Relaxed crystal structures

Gd2AlGe2 (Immm), relaxed in r2SCAN:
{"group": "Immm", "cell": {"a": 4.128, "b": 5.986, "c": 8.806}, "sites": [["Gd", "4i", 0, 0, 0.292], ["Ge", "4g", 0, 0.2757, 0], ["Al", "2b", 0, 0.5, 0.5]]}

Gd2AlSi2 (Immm), relaxed in r2SCAN:
{"group": "Immm", "cell": {"a": 4.11, "b": 5.721, "c": 8.847}, "sites": [["Gd", "4i", 0, 0, 0.2912], ["Si", "4g", 0, 0.2865, 0], ["Al", "2b", 0, 0.5, 0.5]]}

Gd2ScSi2 (P4/mbm), relaxed in r2SCAN:
{"group": "P4/mbm", "cell": {"a": 7.276, "c": 4.289}, "sites": [["Gd", "4h", 0.1765, 0.6765, 0.5], ["Si", "4g", 0.3814, 0.8814, 0], ["Sc", "2a", 0, 0, 0]]}

Gd2NiSi2 (C2/m), relaxed in r2SCAN:
{"group": "C2/m", "cell": {"a": 10.426, "b": 4.18, "c": 10.114, "beta": 118.81}, "sites": [["Gd", "4i", 0.0027, 0, 0.3271], ["Gd", "4i", 0.1901, 0, 0.1022], ["Ni", "4i", 0.2734, 0, 0.6392], ["Si", "4i", 0.346, 0, 0.4392], ["Si", "4i", 0.4985, 0, 0.1233]]}

Gd2NiSi2 (C2/m), relaxed in PBE:
{"group": "C2/m", "cell": {"a": 10.385, "b": 4.209, "c": 10.152, "beta": 118.76}, "sites": [["Gd", "4i", 0.005, 0, 0.3277], ["Gd", "4i", 0.1895, 0, 0.104], ["Ni", "4i", 0.2729, 0, 0.6411], ["Si", "4i", 0.35, 0, 0.4393], ["Si", "4i", 0.4958, 0, 0.1219]]}

Gd2NiGe2 (C2/m), relaxed in r2SCAN:
{"group": "C2/m", "cell": {"a": 10.546, "b": 4.231, "c": 10.277, "beta": 118.34}, "sites": [["Gd", "4i", 0.0053, 0, 0.3299], ["Gd", "4i", 0.1883, 0, 0.1037], ["Ni", "4i", 0.2743, 0, 0.6448], ["Ge", "4i", 0.3442, 0, 0.4372], ["Ge", "4i", 0.4923, 0, 0.1253]]}

Gd2BeSi2 (P4/mbm), relaxed in r2SCAN:
{"group": "P4/mbm", "cell": {"a": 6.743, "c": 4.383}, "sites": [["Gd", "4h", 0.1771, 0.6771, 0.5], ["Si", "4g", 0.3753, 0.8753, 0], ["Be", "2a", 0, 0, 0]]}

Gd2Si2B (Cmcm), relaxed in r2SCAN:
{"group": "Cmcm", "cell": {"a": 4.187, "b": 28.028, "c": 3.617}, "sites": [["Gd", "4c", 0, 0.437, 0.25], ["Gd", "4c", 0, 0.2938, 0.25], ["Si", "4c", 0, 0.0246, 0.25], ["B", "4c", 0, 0.0961, 0.25], ["Si", "4c", 0, 0.8654, 0.25]]}

Gd2Ni2Sn (Immm), relaxed in r2SCAN:
{"group": "Immm", "cell": {"a": 4.236, "b": 5.613, "c": 8.522}, "sites": [["Gd", "4i", 0, 0, 0.2987], ["Ni", "4g", 0, 0.2852, 0], ["Sn", "2b", 0, 0.5, 0.5]]}

Gd2NiSi2 (Cmcm), relaxed in r2SCAN:
{"group": "Cmcm", "cell": {"a": 4.158, "b": 24.405, "c": 3.984}, "sites": [["Gd", "4c", 0, 0.4279, 0.25], ["Gd", "4c", 0, 0.7019, 0.25], ["Si", "4c", 0, 0.0282, 0.25], ["Ni", "4c", 0, 0.119, 0.25], ["Si", "4c", 0, 0.8333, 0.25]]}

Gd2NiSi2 (Amm2), relaxed in r2SCAN:
{"group": "Amm2", "cell": {"a": 3.956, "b": 4.19, "c": 24.293}, "sites": [["Gd", "2b", 0.5, 0, 0.5699], ["Gd", "2a", 0, 0, 0.4303], ["Gd", "2a", 0, 0, 0.7], ["Gd", "2b", 0.5, 0, 0.2947], ["Ni", "2a", 0, 0, 0.1169], ["Ni", "2b", 0.5, 0, 0.9778], ["Si", "2a", 0, 0, 0.0233], ["Si", "2b", 0.5, 0, 0.1651], ["Si", "2b", 0.5, 0, 0.8865], ["Si", "2a", 0, 0, 0.8278]]}
